Relaxed point defects in TiV2C3 (C2/m)

Each is one defect in a periodic cell, named by the atoms that it adds and removes. Nearby atoms may have rearranged, and its site needn't be the most stable one. Unless it was free, the lattice is the bulk crystal's, which may come from another functional.

One C vacancy (C47Ti16V32), relaxed in r2SCAN:
95
Lattice="10.2865 0 0.0019 -1.7132 8.9066 4.8567 -1.7132 -8.9066 4.8567" pbc="T T T"
V 5.116 0 0.049
V -0.004 0 0.113
C 5.994 -1.469 1.243
C 3.45 0 1.244
C 5.994 1.469 1.243
C 0.846 -1.454 1.264
C 8.604 0 1.274
C 0.846 1.454 1.264
V 1.873 0 2.35
V -0.831 -4.469 2.436
V 6.832 -2.955 2.441
V 1.693 -2.895 2.443
V 9.374 -1.617 2.36
V 4.299 -1.49 2.433
V 6.954 0 2.442
V 4.299 1.49 2.433
V 9.374 1.617 2.36
V 1.693 2.895 2.443
V 6.832 2.955 2.441
V -0.831 4.469 2.436
C 0.011 -5.923 3.618
C 5.153 -5.928 3.616
C 2.561 -4.458 3.599
C 7.688 -4.457 3.614
C 0.007 -2.965 3.615
C 5.153 -2.984 3.617
C 2.569 -1.462 3.619
C 7.751 -1.457 3.629
C 5.126 0 3.602
C 2.569 1.462 3.619
C 7.751 1.457 3.629
C 0.007 2.965 3.615
C 5.153 2.984 3.617
C 2.561 4.458 3.599
C 7.688 4.457 3.614
C 0.011 5.923 3.618
C 5.153 5.928 3.616
Ti 0.862 -7.413 4.836
Ti 5.995 -7.43 4.832
Ti -1.703 -5.934 4.838
V 0.846 -4.464 4.842
Ti 3.441 -2.972 4.848
Ti -1.706 -2.945 4.843
Ti 5.983 -1.493 4.847
Ti 5.983 1.493 4.847
Ti -1.706 2.945 4.843
Ti 3.441 2.972 4.848
V 0.846 4.464 4.842
Ti -1.703 5.934 4.838
Ti 0.862 7.413 4.836
Ti 5.995 7.43 4.832
Ti 3.435 -5.939 4.854
V 6.018 -4.465 4.899
Ti 0.89 -1.54 4.912
V 3.373 0 4.85
Ti 0.89 1.54 4.912
V 6.018 4.465 4.899
Ti 3.435 5.939 4.854
V 8.454 0 4.987
C 1.706 -5.911 6.094
C 6.858 -5.93 6.102
C 4.302 -4.453 6.112
C -0.834 -4.449 6.11
C 1.697 -2.98 6.085
C 6.848 -2.998 6.098
C -0.864 -1.46 6.086
C 4.28 -1.471 6.101
C 1.731 0 6.101
C 6.875 0 6.11
C -0.864 1.46 6.086
C 4.28 1.471 6.101
C 1.697 2.98 6.085
C 6.848 2.998 6.098
C -0.834 4.449 6.11
C 4.302 4.453 6.112
C 1.706 5.911 6.094
C 6.858 5.93 6.102
V 0.024 0 7.242
V 2.561 -4.45 7.273
V -0.014 -2.953 7.288
V 5.133 -2.976 7.29
V -2.567 -1.517 7.295
V 2.583 -1.469 7.293
V 5.203 0 7.271
V -2.567 1.517 7.295
V 2.583 1.469 7.293
V -0.014 2.953 7.288
V 5.133 2.976 7.29
V 2.561 4.45 7.273
C 0.871 -1.467 8.476
C 6.016 -1.465 8.473
C -1.736 0 8.461
C 3.415 0 8.461
C 0.871 1.467 8.476
C 6.016 1.465 8.473

One interstitial H atom (C24HTi8V16), relaxed in r2SCAN with the lattice free:
49
Lattice="8.5909 0 -9.7613 -12.8864 -4.4685 14.642 -18.8893 0 9.7716" pbc="T T T"
C 6.889 -0.002 -8.508
V 5.196 -0.002 -7.311
C 3.427 -0.002 -6.13
V 1.694 -0.002 -4.861
C 2.571 -1.469 -3.637
C 0.029 -0.002 -3.627
V 0.857 -1.517 -2.45
V -1.645 -0.002 -2.449
H -4.456 -0.002 -1.597
C -0.848 -1.477 -1.251
C -3.389 -0.002 -1.242
Ti -2.562 -1.504 0.007
V -10.291 -0.002 0.063
V -5.199 -0.002 0.196
C -1.725 -3.003 1.244
C -4.297 -1.475 1.254
C -6.852 -0.002 1.263
V -3.439 -2.955 2.431
V -6.016 -1.504 2.443
V -8.517 -0.002 2.422
C -5.143 -2.994 3.629
C -7.719 -1.47 3.636
C -10.333 -0.002 3.63
Ti -6.858 -2.967 4.887
Ti -9.454 -1.487 4.87
Ti -4.304 -1.495 4.855
V -12.051 -0.002 4.928
C -8.593 -2.996 6.135
C -11.173 -1.479 6.13
C -13.716 -0.002 6.14
V -10.311 -2.968 7.324
V -12.888 -1.656 7.26
V -15.421 -0.002 7.306
C -12.015 -3.002 8.517
C -14.574 -1.482 8.515
C -17.182 -0.002 8.501
Ti -8.6 -2.977 9.736
Ti -16.313 -1.49 9.733
Ti -13.75 -2.985 9.75
C -15.468 -2.993 11.011
C -18.036 -1.46 10.992
V -17.183 -2.816 12.14
V -19.757 -1.478 12.213
C -18.869 -2.99 13.396
C -21.455 -1.478 13.399
Ti -20.608 -2.982 14.614
C -22.332 -3.012 15.873
V -24.053 -2.994 17.093
C -25.751 -2.993 18.28
